Relaxed structures from a DFT study of C on B's site at the intrinsic stacking fault on (111) in BN (F-43m)

They can include metastable forms and reference structures, such as a clean host or a free molecule. Learned potentials proposed many of the starting structures, and made any amorphous part.

A guest at one site (B131CN132, charge +1), relaxed in r2SCAN:
264
Lattice="7.6573 -4.4209 0 0 8.8419 0 0 0 22.9619" pbc="T T T"
N 3.829 -2.211 1.541
N 6.382 -2.211 1.541
N 0.001 0 1.541
N 2.553 0 1.541
N 5.106 0 1.541
N 1.277 2.21 1.541
N 3.83 2.21 1.541
N 6.382 2.21 1.541
N 0.001 4.421 1.541
N 2.553 4.42 1.541
N 5.106 4.421 1.541
N 1.277 6.631 1.541
B 5.106 -2.948 2.06
B 1.277 -0.737 2.06
B 3.829 -0.737 2.06
B 6.382 -0.737 2.06
B 0.001 1.473 2.06
B 2.553 1.473 2.06
B 5.106 1.473 2.06
B 1.277 3.684 2.06
B 3.83 3.684 2.06
B 6.382 3.684 2.06
B 0.001 5.894 2.06
B 2.553 5.894 2.06
N 5.106 -2.948 3.627
N 1.277 -0.737 3.627
N 3.83 -0.737 3.627
N 6.382 -0.737 3.627
N 0.001 1.473 3.627
N 2.553 1.473 3.626
N 5.106 1.473 3.627
N 1.277 3.684 3.627
N 3.83 3.684 3.627
N 6.382 3.684 3.627
N 0.001 5.894 3.627
N 2.553 5.894 3.627
B 6.382 -3.685 4.144
B 2.553 -1.474 4.143
B 5.106 -1.474 4.144
B 1.277 0.736 4.143
B 3.83 0.736 4.143
B 6.382 0.736 4.144
B 0.001 2.947 4.143
B 2.553 2.947 4.143
B 5.106 2.947 4.143
B 1.277 5.157 4.144
B 3.83 5.157 4.144
B 0.001 7.368 4.144
N 6.382 -3.685 5.714
N 2.553 -1.474 5.713
N 5.106 -1.474 5.714
N 1.277 0.736 5.712
N 3.83 0.736 5.712
N 6.382 0.736 5.714
N 0.001 2.947 5.713
N 2.553 2.947 5.712
N 5.106 2.947 5.713
N 1.277 5.157 5.714
N 3.83 5.157 5.714
N 0.001 7.368 5.714
B 3.83 -2.211 6.229
B 6.382 -2.211 6.229
B 0.001 -0.001 6.228
B 2.553 -0.001 6.225
B 5.106 -0.001 6.228
B 1.276 2.21 6.225
B 3.83 2.21 6.225
B 6.382 2.21 6.229
B 0.001 4.421 6.229
B 2.553 4.421 6.228
B 5.106 4.421 6.229
B 1.277 6.631 6.229
N 3.83 -2.21 7.803
N 6.383 -2.211 7.803
N 0.001 0 7.801
N 2.553 0 7.798
N 5.106 0 7.801
N 1.277 2.21 7.798
N 3.829 2.21 7.798
N 6.381 2.21 7.803
N 0.002 4.42 7.803
N 2.553 4.42 7.801
N 5.105 4.42 7.803
N 1.277 6.632 7.803
B 5.106 -2.948 8.316
B 1.277 -0.737 8.312
B 3.83 -0.737 8.312
B 6.383 -0.738 8.315
B 0.001 1.473 8.312
B 2.553 1.473 8.299
B 5.105 1.473 8.312
B 1.278 3.684 8.312
B 3.829 3.684 8.312
B 6.381 3.683 8.315
B 0.001 5.894 8.316
B 2.553 5.895 8.315
N 5.106 -2.948 9.89
N 1.279 -0.733 9.891
N 3.827 -0.733 9.891
N 6.382 -0.737 9.888
N 0.006 1.473 9.891
N 2.553 1.473 9.876
N 5.101 1.473 9.891
N 1.28 3.68 9.891
N 3.827 3.68 9.891
N 6.382 3.684 9.888
N 0.001 5.894 9.89
N 2.553 5.894 9.888
B 6.384 -3.685 10.407
B 5.105 -1.472 10.407
B 7.656 -1.473 10.407
B 1.286 0.742 10.386
B 3.82 0.742 10.386
B 6.38 0.736 10.407
B 2.553 2.936 10.386
B 5.108 2.948 10.407
B 1.278 5.156 10.407
B 3.828 5.156 10.407
B 0.002 7.37 10.407
B 2.553 7.366 10.407
N 6.396 -3.681 11.989
N 5.096 -1.464 11.989
N 7.653 -1.471 11.991
N 6.368 0.74 11.989
N 1.326 0.765 12.004
N 3.781 0.765 12.004
N 2.553 2.89 12.004
N 5.111 2.95 11.991
N 1.281 5.144 11.989
N 3.826 5.144 11.989
N 0.011 7.378 11.989
N 2.553 7.362 11.991
B 5.106 -2.948 12.521
B 7.65 -2.928 12.529
B 3.816 -0.754 12.529
B 6.373 -0.732 12.522
C 2.553 1.473 12.512
B 5.114 1.493 12.529
B 1.256 3.681 12.529
B 3.851 3.681 12.529
B 6.391 3.689 12.522
B 0.001 5.894 12.521
B 2.553 5.884 12.522
B 1.29 8.088 12.529
N 2.553 1.473 14.031
N 5.106 -2.948 14.088
N 3.829 -0.739 14.088
N 6.381 -0.737 14.09
N -0.001 1.475 14.088
N 5.107 1.475 14.088
N 1.275 3.684 14.088
N 3.832 3.684 14.088
N 6.383 3.684 14.09
N 0.001 5.894 14.088
N 2.553 5.893 14.09
N 1.278 8.102 14.088
B 5.109 -1.477 14.62
B 7.655 -1.472 14.624
B 1.259 0.726 14.608
B 3.848 0.726 14.608
B 6.386 0.735 14.62
B 5.109 2.949 14.624
B 7.655 2.944 14.62
B 2.553 2.968 14.608
B 1.276 5.162 14.62
B 3.83 5.162 14.62
B 6.378 5.156 14.62
B 2.553 7.364 14.624
N 6.382 -3.684 16.171
N 2.553 -1.475 16.172
N 5.105 -1.474 16.171
N 1.282 0.739 16.157
N 3.824 0.739 16.157
N 6.382 0.737 16.171
N 0 2.947 16.172
N 2.553 2.941 16.157
N 5.106 2.947 16.172
N 1.277 5.157 16.171
N 3.83 5.157 16.171
N 0.001 7.368 16.171
B 3.83 -2.211 16.7
B 6.381 -2.211 16.7
B 2.553 -0.002 16.693
B 5.107 -0.001 16.695
B 1.276 2.211 16.693
B 3.83 2.211 16.693
B 6.382 2.21 16.7
B 0.001 4.421 16.7
B 2.553 4.422 16.695
B 5.106 4.421 16.7
B 1.277 6.631 16.7
B 0 8.841 16.695
N 0.003 0.001 18.249
N 2.553 0.001 18.248
N 5.104 0.001 18.249
N 1.278 2.21 18.248
N 3.829 2.21 18.248
N 2.553 4.418 18.249
N 3.829 -2.211 18.253
N 6.382 -2.211 18.253
N 6.382 2.21 18.253
N 0.001 4.421 18.253
N 5.106 4.421 18.253
N 1.277 6.631 18.253
B 5.106 -2.948 18.779
B 1.277 -0.737 18.777
B 3.829 -0.737 18.777
B 6.381 -0.737 18.778
B 0.001 1.474 18.777
B 2.553 1.473 18.776
B 5.105 1.474 18.777
B 1.277 3.683 18.777
B 3.83 3.683 18.777
B 6.382 3.684 18.778
B 0.001 5.894 18.779
B 2.553 5.894 18.778
N 5.106 -2.948 20.335
N 1.277 -0.737 20.334
N 3.829 -0.737 20.334
N 6.381 -0.737 20.334
N 0.001 1.473 20.334
N 2.553 1.473 20.333
N 5.105 1.473 20.334
N 1.277 3.683 20.334
N 3.829 3.683 20.334
N 6.383 3.684 20.334
N 0.001 5.894 20.335
N 2.553 5.893 20.334
B 6.382 -3.684 20.858
B 2.553 -1.474 20.858
B 5.105 -1.474 20.858
B 1.277 0.737 20.858
B 3.829 0.737 20.858
B 6.382 0.737 20.858
B 0.001 2.947 20.858
B 2.553 2.947 20.858
B 5.106 2.947 20.858
B 1.277 5.157 20.858
B 3.829 5.157 20.858
B 0.001 7.368 20.858
N 6.382 -3.684 22.418
N 2.553 -1.474 22.418
N 5.106 -1.474 22.418
N 1.277 0.736 22.418
N 3.829 0.736 22.418
N 6.382 0.737 22.418
N 0.001 2.947 22.418
N 2.553 2.947 22.418
N 5.106 2.947 22.418
N 1.277 5.157 22.418
N 3.829 5.157 22.418
N 0.001 7.368 22.418
B 3.829 -2.211 22.94
B 6.382 -2.211 22.94
B 0.001 0 22.94
B 2.553 0 22.94
B 5.106 0 22.94
B 1.277 2.21 22.94
B 3.829 2.21 22.94
B 6.382 2.21 22.94
B 0.001 4.421 22.94
B 2.553 4.42 22.94
B 5.106 4.421 22.94
B 1.277 6.631 22.94

A guest at one site (B131CN132, charge +1), relaxed in r2SCAN:
264
Lattice="7.6573 -4.4209 0 0 8.8419 0 0 0 22.9619" pbc="T T T"
N 3.829 -2.21 1.543
N 6.382 -2.21 1.543
N 0.001 0 1.543
N 2.553 0 1.543
N 5.106 0 1.543
N 1.277 2.211 1.543
N 3.829 2.211 1.543
N 6.382 2.21 1.543
N 0.001 4.421 1.543
N 2.553 4.421 1.543
N 5.105 4.421 1.543
N 1.277 6.631 1.543
B 5.105 -2.947 2.06
B 1.277 -0.737 2.059
B 3.83 -0.737 2.06
B 6.382 -0.737 2.06
B 0 1.474 2.059
B 2.553 1.474 2.059
B 5.106 1.474 2.06
B 1.277 3.684 2.06
B 3.829 3.684 2.06
B 6.381 3.684 2.06
B 0.001 5.895 2.06
B 2.553 5.895 2.06
N 5.106 -2.947 3.63
N 1.277 -0.737 3.629
N 3.83 -0.737 3.63
N 6.382 -0.737 3.63
N 0 1.474 3.629
N 2.553 1.474 3.629
N 5.105 1.474 3.63
N 1.277 3.685 3.63
N 3.829 3.684 3.63
N 6.381 3.684 3.63
N 0.001 5.895 3.63
N 2.553 5.895 3.63
B 6.381 -3.684 4.143
B 2.553 -1.474 4.143
B 5.107 -1.474 4.145
B 1.277 0.737 4.141
B 3.83 0.737 4.143
B 6.382 0.737 4.145
B 0 2.948 4.143
B 2.553 2.948 4.143
B 5.104 2.947 4.145
B 1.277 5.159 4.145
B 3.829 5.158 4.145
B 0 7.368 4.143
N 6.381 -3.685 5.717
N 2.554 -1.474 5.717
N 5.108 -1.475 5.719
N 1.277 0.737 5.714
N 3.83 0.736 5.717
N 6.382 0.737 5.717
N 0.001 2.948 5.717
N 2.553 2.948 5.717
N 5.103 2.946 5.719
N 1.277 5.16 5.719
N 3.829 5.158 5.717
N 0 7.368 5.717
B 3.831 -2.211 6.231
B 6.385 -2.212 6.23
B 2.554 -0.001 6.222
B 5.107 -0.001 6.231
B 1.277 2.212 6.222
B 3.826 2.209 6.23
B 6.38 2.21 6.231
B 0.001 4.423 6.231
B 2.553 4.423 6.231
B 5.104 4.42 6.231
B 1.277 6.635 6.23
B -0.001 8.841 6.222
N 3.833 -2.211 7.805
N 6.391 -2.216 7.813
N 0.001 0 7.8
N 2.553 0 7.8
N 5.107 -0.003 7.805
N 1.277 2.21 7.8
N 3.82 2.205 7.813
N 6.378 2.21 7.805
N 0.002 4.424 7.805
N 2.552 4.424 7.805
N 5.104 4.418 7.805
N 1.277 6.642 7.813
B 1.277 -0.724 8.299
B 3.835 -0.74 8.317
B 6.387 -0.737 8.32
B 0.012 1.467 8.299
B 2.542 1.467 8.299
B 5.102 1.47 8.32
B 7.656 1.478 8.32
B 1.277 3.691 8.317
B 3.824 3.683 8.32
B 6.376 3.681 8.317
B 2.555 5.899 8.32
B 5.109 5.89 8.32
N 5.118 -2.952 9.889
N 1.277 -0.683 9.904
N 3.834 -0.74 9.889
N 6.392 -0.746 9.889
N 0.047 1.447 9.904
N 2.506 1.447 9.904
N 5.093 1.469 9.889
N 1.277 3.69 9.889
N 3.819 3.675 9.889
N 6.377 3.681 9.889
N 0.003 5.908 9.889
N 2.551 5.908 9.889
B 2.574 -1.471 10.425
B 5.115 -1.479 10.418
C 1.277 0.737 10.408
B 3.837 0.717 10.425
B 6.382 0.737 10.418
B 5.096 2.942 10.418
B 0.014 2.964 10.425
B 2.54 2.964 10.425
B 7.637 2.95 10.425
B 6.374 5.138 10.425
B 1.277 5.168 10.418
B 3.829 5.158 10.418
N 1.277 0.737 11.93
N 2.555 -1.474 11.985
N 5.106 -1.474 11.987
N 3.831 0.735 11.985
N 6.382 0.737 11.986
N 0.001 2.95 11.985
N 2.552 2.95 11.985
N 5.105 2.947 11.987
N 7.656 2.947 11.985
N 1.277 5.158 11.987
N 3.829 5.158 11.986
N 6.38 5.156 11.985
B 5.101 -2.946 12.522
B 7.639 -2.937 12.51
B 3.833 -0.739 12.525
B 6.378 -0.734 12.522
B 2.572 1.484 12.51
B 5.11 1.475 12.522
B 1.277 3.688 12.525
B 3.833 3.687 12.522
B 6.378 3.682 12.525
B 0 5.89 12.522
B 2.554 5.89 12.522
B 1.277 8.083 12.51
N 5.106 -2.948 14.085
N 1.277 -0.733 14.071
N 3.831 -0.738 14.085
N 6.382 -0.737 14.085
N 0.004 1.472 14.071
N 2.549 1.472 14.071
N 5.105 1.473 14.085
N 1.277 3.686 14.085
N 3.829 3.684 14.085
N 6.38 3.683 14.085
N 0 5.895 14.085
N 2.553 5.895 14.085
B 2.555 -1.474 14.613
B 5.107 -1.475 14.617
B 1.277 0.737 14.607
B 3.83 0.735 14.613
B 6.382 0.737 14.617
B 0.002 2.949 14.613
B 2.552 2.949 14.613
B 5.104 2.946 14.617
B 7.656 2.947 14.613
B 1.277 5.159 14.617
B 3.829 5.158 14.617
B 6.381 5.156 14.613
N 6.383 -3.684 16.166
N 2.552 -1.473 16.166
N 5.106 -1.474 16.169
N 1.277 0.737 16.162
N 3.828 0.737 16.166
N 6.382 0.737 16.169
N 0.001 2.946 16.166
N 2.553 2.946 16.166
N 5.105 2.947 16.169
N 1.277 5.158 16.169
N 3.829 5.158 16.169
N 0.002 7.369 16.166
B 3.829 -2.21 16.694
B 6.382 -2.211 16.694
B 0.001 0 16.692
B 2.553 0 16.692
B 5.105 0 16.694
B 1.277 2.21 16.692
B 3.829 2.21 16.694
B 6.382 2.211 16.694
B 0.001 4.421 16.694
B 2.553 4.421 16.694
B 5.106 4.421 16.694
B 1.277 6.632 16.694
N 0.001 0 18.249
N 2.553 0 18.249
N 1.277 2.21 18.249
N 3.829 -2.21 18.25
N 6.382 -2.211 18.25
N 5.105 0 18.25
N 3.829 2.21 18.25
N 6.382 2.211 18.25
N 0.001 4.42 18.25
N 2.553 4.42 18.25
N 5.106 4.421 18.25
N 1.277 6.632 18.25
B 5.106 -2.947 18.775
B 1.277 -0.737 18.774
B 3.829 -0.737 18.774
B 6.382 -0.737 18.775
B 0.001 1.474 18.774
B 2.553 1.474 18.774
B 5.105 1.474 18.775
B 1.277 3.684 18.774
B 3.829 3.684 18.775
B 6.382 3.684 18.774
B 0.001 5.895 18.775
B 2.553 5.895 18.775
N 5.105 -2.947 20.334
N 1.277 -0.737 20.334
N 3.829 -0.737 20.334
N 6.382 -0.737 20.334
N 0.001 1.474 20.334
N 2.553 1.474 20.334
N 5.106 1.474 20.334
N 1.277 3.684 20.334
N 3.829 3.684 20.334
N 6.382 3.684 20.334
N 0.001 5.894 20.334
N 2.553 5.894 20.334
B 6.382 -3.684 20.856
B 2.553 -1.474 20.856
B 5.105 -1.474 20.856
B 1.277 0.737 20.856
B 3.829 0.737 20.856
B 6.382 0.737 20.856
B 0.001 2.947 20.856
B 2.553 2.947 20.856
B 5.106 2.947 20.856
B 1.277 5.158 20.856
B 3.829 5.158 20.856
B 0.001 7.368 20.856
N 6.382 -3.684 22.419
N 2.553 -1.474 22.419
N 5.105 -1.474 22.419
N 1.277 0.737 22.419
N 3.829 0.737 22.419
N 6.382 0.737 22.419
N 0.001 2.947 22.419
N 2.553 2.947 22.419
N 5.106 2.947 22.419
N 1.277 5.158 22.419
N 3.829 5.158 22.419
N 0.001 7.368 22.419
B 3.829 -2.21 22.938
B 6.382 -2.21 22.938
B 0.001 0 22.938
B 2.553 0 22.938
B 5.105 0 22.938
B 1.277 2.211 22.938
B 3.829 2.211 22.938
B 6.382 2.21 22.938
B 0.001 4.421 22.938
B 2.553 4.421 22.938
B 5.106 4.421 22.938
B 1.277 6.631 22.938

A guest at one site (B131CN132, charge +1), relaxed in r2SCAN:
264
Lattice="7.6573 -4.4209 0 0 8.8419 0 0 0 22.9619" pbc="T T T"
N 3.829 -2.211 1.54
N 6.382 -2.211 1.54
N 0.001 -0.001 1.54
N 2.553 -0.001 1.54
N 5.105 -0.001 1.54
N 1.277 2.21 1.54
N 3.829 2.21 1.54
N 6.382 2.21 1.54
N 0.001 4.42 1.54
N 2.553 4.42 1.54
N 5.106 4.42 1.54
N 1.277 6.631 1.54
B 5.105 -2.948 2.062
B 1.277 -0.738 2.062
B 3.829 -0.737 2.062
B 6.382 -0.738 2.062
B 0 1.473 2.062
B 2.553 1.473 2.062
B 5.105 1.473 2.062
B 1.277 3.683 2.062
B 3.829 3.683 2.062
B 6.382 3.683 2.062
B 0.001 5.894 2.062
B 2.553 5.894 2.062
N 5.105 -2.948 3.625
N 1.277 -0.738 3.625
N 3.829 -0.737 3.625
N 6.382 -0.737 3.625
N 0 1.473 3.625
N 2.553 1.473 3.625
N 5.105 1.473 3.625
N 1.277 3.683 3.625
N 3.829 3.683 3.625
N 6.382 3.683 3.625
N 0.001 5.894 3.625
N 2.553 5.894 3.625
B 6.382 -3.685 4.144
B 2.553 -1.474 4.144
B 5.105 -1.474 4.144
B 1.277 0.736 4.144
B 3.829 0.736 4.144
B 6.382 0.736 4.144
B 0 2.947 4.144
B 2.553 2.947 4.144
B 5.105 2.947 4.144
B 1.277 5.157 4.144
B 3.829 5.157 4.144
B 0.001 7.367 4.144
N 6.381 -3.685 5.711
N 2.553 -1.475 5.711
N 5.105 -1.474 5.711
N 1.277 0.736 5.71
N 3.829 0.736 5.711
N 6.382 0.736 5.711
N 0 2.947 5.711
N 2.553 2.947 5.711
N 5.105 2.947 5.711
N 1.277 5.157 5.711
N 3.829 5.157 5.711
N 0 7.367 5.711
B 3.829 -2.211 6.228
B 6.381 -2.211 6.227
B 0 -0.001 6.227
B 2.553 -0.001 6.227
B 5.105 -0.001 6.228
B 1.277 2.21 6.227
B 3.829 2.21 6.227
B 6.382 2.21 6.228
B 0 4.42 6.228
B 2.553 4.42 6.228
B 5.105 4.42 6.228
B 1.277 6.63 6.227
N 3.829 -2.211 7.798
N 6.381 -2.211 7.797
N 0 -0.001 7.797
N 2.553 -0.001 7.797
N 5.105 -0.001 7.798
N 1.277 2.21 7.797
N 3.829 2.21 7.797
N 6.381 2.21 7.798
N 0.001 4.42 7.798
N 2.553 4.42 7.798
N 5.105 4.42 7.798
N 1.277 6.63 7.797
B 5.105 -2.948 8.312
B 3.829 -0.738 8.312
B 6.382 -0.737 8.312
B 0 1.473 8.309
B 2.554 1.473 8.309
B 5.105 1.473 8.312
B 1.277 3.684 8.312
B 3.829 3.683 8.312
B 6.381 3.683 8.312
B 0 5.894 8.312
B 2.553 5.894 8.312
B 1.277 8.104 8.309
N 5.106 -2.948 9.886
N 1.277 -0.737 9.882
N 3.829 -0.737 9.885
N 6.382 -0.738 9.886
N 0.001 1.473 9.882
N 2.553 1.473 9.882
N 5.105 1.473 9.886
N 1.277 3.683 9.885
N 3.828 3.683 9.886
N 6.382 3.684 9.885
N 0 5.895 9.886
N 2.553 5.895 9.886
B 6.382 -3.685 10.4
B 2.553 -1.474 10.4
B 5.106 -1.475 10.403
B 1.277 0.736 10.388
B 3.829 0.736 10.4
B 6.382 0.736 10.404
B 0.001 2.946 10.4
B 2.553 2.946 10.4
B 5.105 2.946 10.403
B 1.277 5.158 10.403
B 3.829 5.157 10.404
B 0.001 7.368 10.4
N 6.387 -3.684 11.992
N 2.55 -1.47 11.992
N 5.105 -1.474 11.989
N 1.277 0.736 11.978
N 3.824 0.737 11.992
N 6.382 0.736 11.991
N 0.003 2.942 11.992
N 2.551 2.942 11.992
N 5.105 2.947 11.989
N 1.277 5.157 11.989
N 3.829 5.157 11.99
N 0.004 7.372 11.992
B 5.107 -2.948 12.51
B 1.277 -0.727 12.491
B 3.831 -0.739 12.51
B 6.383 -0.739 12.51
B 0.01 1.467 12.491
B 2.544 1.467 12.491
B 5.103 1.473 12.51
B 1.277 3.686 12.51
B 3.828 3.682 12.51
B 6.379 3.682 12.51
B 0.001 5.896 12.51
B 2.552 5.896 12.51
N 5.119 -2.952 14.091
N 1.277 -0.682 14.108
N 3.835 -0.741 14.094
N 6.392 -0.747 14.091
N 0.049 1.445 14.108
N 2.505 1.445 14.108
N 5.092 1.469 14.091
N 1.277 3.69 14.094
N 3.819 3.674 14.091
N 6.376 3.68 14.094
N 0.004 5.907 14.091
N 2.55 5.907 14.091
B 2.574 -1.472 14.627
B 5.115 -1.48 14.619
C 1.277 0.736 14.614
B 3.837 0.717 14.627
B 6.382 0.736 14.618
B 5.096 2.941 14.619
B 7.637 2.949 14.627
B 0.013 2.963 14.627
B 2.54 2.963 14.627
B 6.373 5.138 14.627
B 1.277 5.168 14.619
B 3.829 5.157 14.618
N 1.277 0.736 16.117
N 2.556 -1.474 16.174
N 5.109 -1.477 16.175
N 3.83 0.733 16.174
N 6.382 0.736 16.174
N 0.003 2.949 16.174
N 2.551 2.949 16.174
N 5.101 2.944 16.175
N 7.655 2.947 16.174
N 1.277 5.162 16.175
N 3.829 5.157 16.174
N 6.381 5.154 16.174
B 3.835 -2.214 16.703
B 6.38 -2.211 16.703
B 2.572 -0.012 16.693
B 5.111 -0.004 16.703
B 1.277 2.232 16.693
B 3.83 2.21 16.703
B 6.376 2.206 16.703
B 0.001 4.427 16.703
B 2.553 4.427 16.703
B 5.1 4.417 16.703
B 7.639 4.409 16.693
B 1.277 6.629 16.703
N 0.006 0.002 18.242
N 2.548 0.002 18.242
N 1.277 2.204 18.242
N 3.83 -2.211 18.255
N 6.382 -2.212 18.254
N 5.106 -0.001 18.255
N 3.828 2.209 18.254
N 6.381 2.21 18.255
N 0.001 4.421 18.255
N 2.553 4.421 18.255
N 5.105 4.42 18.255
N 1.277 6.632 18.254
B 5.105 -2.948 18.783
B 3.831 -0.738 18.779
B 6.382 -0.737 18.783
B 0 1.473 18.778
B 2.554 1.473 18.778
B 5.105 1.473 18.783
B 1.277 3.685 18.779
B 3.829 3.684 18.783
B 6.38 3.683 18.779
B 0 5.894 18.783
B 2.553 5.894 18.783
B 1.277 8.104 18.778
N 5.105 -2.948 20.336
N 1.277 -0.737 20.332
N 3.827 -0.737 20.333
N 6.382 -0.738 20.336
N 0.001 1.472 20.332
N 2.552 1.472 20.332
N 5.105 1.473 20.336
N 1.277 3.682 20.333
N 3.829 3.683 20.336
N 6.383 3.684 20.333
N 0.001 5.894 20.336
N 2.553 5.894 20.336
B 6.382 -3.685 20.861
B 2.553 -1.474 20.861
B 5.105 -1.474 20.861
B 1.277 0.736 20.86
B 3.829 0.736 20.861
B 6.382 0.736 20.862
B 0 2.946 20.861
B 2.553 2.946 20.861
B 5.106 2.947 20.861
B 1.277 5.157 20.861
B 3.829 5.157 20.862
B 0.001 7.368 20.861
N 6.382 -3.685 22.417
N 2.553 -1.474 22.417
N 5.105 -1.474 22.418
N 1.277 0.736 22.417
N 3.829 0.736 22.417
N 6.382 0.736 22.419
N 0.001 2.946 22.417
N 2.553 2.946 22.417
N 5.106 2.947 22.418
N 1.277 5.156 22.418
N 3.829 5.157 22.419
N 0.001 7.368 22.417
B 3.829 -2.211 22.942
B 6.382 -2.211 22.942
B 0.001 -0.001 22.942
B 2.553 -0.001 22.942
B 5.105 -0.001 22.942
B 1.277 2.21 22.942
B 3.829 2.21 22.942
B 6.382 2.21 22.942
B 0.001 4.42 22.942
B 2.553 4.42 22.942
B 5.106 4.42 22.942
B 1.277 6.631 22.942
